Relaxed structures: Sn2Sb2Se5

One point defect at a time was put into Sn2Sb2Se5: Sb vacancy; Se-on-Sb antisite. The perfect cell has 36 atoms. Its lattice was held, and the atoms relaxed.

Sn2Sb2Se5 (P-3m1), relaxed in LDA (CP2K):
{"group": "P-3m1", "cell": {"a": 4.077, "c": 16.001}, "sites": [["Sb", "2c", 0, 0, 0.3322], ["Se", "1a", 0, 0, 0], ["Se", "2d", "1/3", "2/3", 0.4264], ["Se", "2d", "1/3", "2/3", 0.783], ["Sn", "2d", "1/3", "2/3", 0.11]]}

A neutral Sb vacancy in Sn2Sb2Se5 (P-3m1), 36-atom cell, relaxed in r2SCAN+rVV10 (our DFT code):
{"group": "P3m1", "cell": {"a": 8.221, "c": 16.616}, "sites": [["Sb", "1b", "1/3", "2/3", 0.6712], ["Sb", "3d", 0.318, 0.159, 0.3393], ["Sb", "3d", 0.3289, 0.1644, 0.6744], ["Se", "1a", 0, 0, 0.212], ["Se", "1a", 0, 0, 0.5829], ["Se", "1b", "1/3", "2/3", 0.9959], ["Se", "1c", "2/3", "1/3", 0.4244], ["Se", "1c", "2/3", "1/3", 0.7845], ["Se", "3d", 0.0001, 0.5, 0.2026], ["Se", "3d", 0.0068, 0.5034, 0.5823], ["Se", "3d", 0.1638, 0.3276, 0.7849], ["Se", "3d", 0.1652, 0.3304, 0.415], ["Se", "3d", 0.3346, 0.1673, 0.9924], ["Sn", "1a", 0, 0, 0.8929], ["Sn", "1c", "2/3", "1/3", 0.1123], ["Sn", "3d", 0.1685, 0.337, 0.1129], ["Sn", "3d", 0.5014, 0.0027, 0.8936]]}

A neutral Sb vacancy in Sn2Sb2Se5 (P-3m1), 36-atom cell, relaxed in rVV10 (our DFT code):
{"group": "P3m1", "cell": {"a": 8.415, "c": 16.636}, "sites": [["Sb", "1a", 0, 0, 0.6659], ["Sb", "3d", 0.502, 0.004, 0.6676], ["Sb", "3d", 0.5069, 0.0138, 0.3441], ["Se", "1a", 0, 0, 0.9965], ["Se", "1b", "1/3", "2/3", 0.43], ["Se", "1b", "1/3", "2/3", 0.7803], ["Se", "1c", "2/3", "1/3", 0.2162], ["Se", "1c", "2/3", "1/3", 0.5749], ["Se", "3d", 0.1648, 0.3295, 0.5745], ["Se", "3d", 0.1673, 0.3345, 0.2094], ["Se", "3d", 0.334, 0.167, 0.4213], ["Se", "3d", 0.3362, 0.1681, 0.7803], ["Se", "3d", 0.5005, 0.0009, 0.9931], ["Sn", "1b", "1/3", "2/3", 0.1173], ["Sn", "1c", "2/3", "1/3", 0.8926], ["Sn", "3d", 0.168, 0.336, 0.8916], ["Sn", "3d", 0.3286, 0.1643, 0.1161]]}

A neutral Sb vacancy in Sn2Sb2Se5 (P-3m1), 36-atom cell, relaxed in LDA (CP2K):
{"group": "P3m1", "cell": {"a": 8.154, "c": 16.001}, "sites": [["Sb", "1a", 0, 0, 0.6684], ["Sb", "3d", 0.5022, 0.0045, 0.6663], ["Sb", "3d", 0.5064, 0.0128, 0.3423], ["Se", "1a", 0, 0, 0.9971], ["Se", "1b", "1/3", "2/3", 0.4318], ["Se", "1b", "1/3", "2/3", 0.7811], ["Se", "1c", "2/3", "1/3", 0.2156], ["Se", "1c", "2/3", "1/3", 0.5692], ["Se", "3d", 0.1659, 0.3318, 0.5717], ["Se", "3d", 0.1672, 0.3345, 0.2105], ["Se", "3d", 0.3334, 0.1667, 0.7819], ["Se", "3d", 0.3335, 0.1668, 0.4245], ["Se", "3d", 0.5007, 0.0013, 0.995], ["Sn", "1b", "1/3", "2/3", 0.1168], ["Sn", "1c", "2/3", "1/3", 0.8939], ["Sn", "3d", 0.1684, 0.3368, 0.8912], ["Sn", "3d", 0.3284, 0.1642, 0.1147]]}

A neutral Se-on-Sb antisite in Sn2Sb2Se5 (P-3m1), 36-atom cell, relaxed in r2SCAN+rVV10 (our DFT code):
36
Lattice="4.1105 -7.1196 0 4.1105 7.1196 0 0 0 16.6164" pbc="T T T"
Se 2.031 -3.502 0.008
Se 4.045 -0.012 0.008
Sn 2.079 -1.203 1.679
Sn 4.091 -4.767 1.805
Sn 6.172 -1.163 1.805
Sn 4.092 2.381 1.899
Se 4.067 -2.351 3.415
Se 6.157 1.189 3.376
Se 1.972 1.262 3.594
Se 4.001 4.777 3.594
Sb 2.2 3.473 5.21
Sb 2.123 -3.548 5.355
Sb 4.132 -0.069 5.355
Se 8.031 0.107 6.251
Se 4.088 2.384 6.78
Se 3.882 -4.773 6.989
Se 2.585 -1.495 6.951
Se 6.072 -0.979 6.989
Se 2.049 1.186 9.692
Se 6.087 1.229 9.748
Se 4.106 4.748 9.692
Se 4.154 -2.401 9.766
Sb 0.035 -0.023 11.213
Sb 4.116 0.019 11.227
Sb 2.073 3.547 11.153
Sb 6.15 3.542 11.227
Se 1.984 -1.148 13.045
Se 4.082 -4.754 13.077
Se 6.156 -1.162 13.077
Se 4.114 2.369 13.086
Sn 6.173 1.18 14.741
Sn 4.105 -2.373 14.85
Sn 2.037 1.201 14.842
Sn 4.086 4.751 14.842
Se 6.102 -3.526 16.504
Se 8.189 0.016 16.568

A neutral Se-on-Sb antisite in Sn2Sb2Se5 (P-3m1), 36-atom cell, relaxed in rVV10 (our DFT code):
36
Lattice="4.2073 -7.2872 0 4.2073 7.2872 0 0 0 16.6362" pbc="T T T"
Se 2.08 -3.592 0.023
Se 4.149 -0.009 0.023
Sn 2.122 -1.228 1.734
Sn 4.156 -4.867 1.88
Sn 6.291 -1.17 1.88
Sn 4.151 2.459 1.907
Se 6.205 1.273 3.468
Se 4.168 -2.409 3.577
Se 2.031 1.273 3.693
Se 4.118 4.888 3.693
Sb 2.222 3.573 5.342
Sb 2.122 -3.596 5.543
Sb 4.173 -0.044 5.543
Se 8.163 0.142 5.905
Se 4.082 -4.982 7.032
Se 6.353 -1.048 7.032
Se 4.178 2.444 6.99
Se 2.436 -1.409 7.141
Se 4.306 -2.489 9.578
Se 2.109 1.207 9.59
Se 6.269 1.236 9.645
Se 4.215 4.853 9.59
Sb 0.047 -0.03 11.144
Sb 4.234 0.007 11.139
Sb 2.13 3.626 11.057
Sb 6.316 3.613 11.139
Se 4.188 -4.867 13.025
Se 2.062 -1.193 12.991
Se 6.306 -1.197 13.025
Se 4.252 2.4 13.015
Sn 6.326 1.203 14.74
Sn 4.208 -2.432 14.826
Sn 2.09 1.226 14.845
Sn 4.188 4.86 14.845
Se 6.242 -3.606 16.544
Se 8.406 0.002 16.626

A neutral Se-on-Sb antisite in Sn2Sb2Se5 (P-3m1), 36-atom cell, relaxed in LDA (CP2K):
36
Lattice="4.0768 -7.0613 0 4.0768 7.0613 0 0 0 16.0013" pbc="T T T"
Se 4.035 -0.003 0.019
Se 6.094 3.565 0.019
Sn 2.028 -1.174 1.722
Sn 4.024 -4.706 1.798
Sn 6.086 -1.136 1.798
Sn 4.021 2.383 1.847
Se 6.012 1.234 3.37
Se 4.047 -2.339 3.452
Se 1.955 1.197 3.537
Se 4.016 4.766 3.537
Sb 2.097 3.494 5.207
Sb 2.039 -3.489 5.337
Sb 4.039 -0.026 5.337
Se 7.96 0.109 5.545
Se 4.01 -4.844 6.77
Se 6.198 -1.055 6.77
Se 4.052 2.366 6.801
Se 2.309 -1.336 6.922
Se 4.161 -2.405 9.121
Se 2.049 1.168 9.178
Se 6.097 1.185 9.206
Se 4.087 4.699 9.178
Sb 0.021 -0.015 10.712
Sb 4.09 0.002 10.702
Sb 2.048 3.522 10.654
Sb 6.118 3.514 10.702
Se 4.07 -4.718 12.536
Se 2.023 -1.171 12.517
Se 6.119 -1.17 12.536
Se 4.114 2.329 12.521
Sn 6.112 1.176 14.217
Sn 4.069 -2.352 14.268
Sn 2.022 1.19 14.274
Sn 4.055 4.711 14.274
Se 6.061 -3.502 15.95
Se 8.148 0.001 15.997
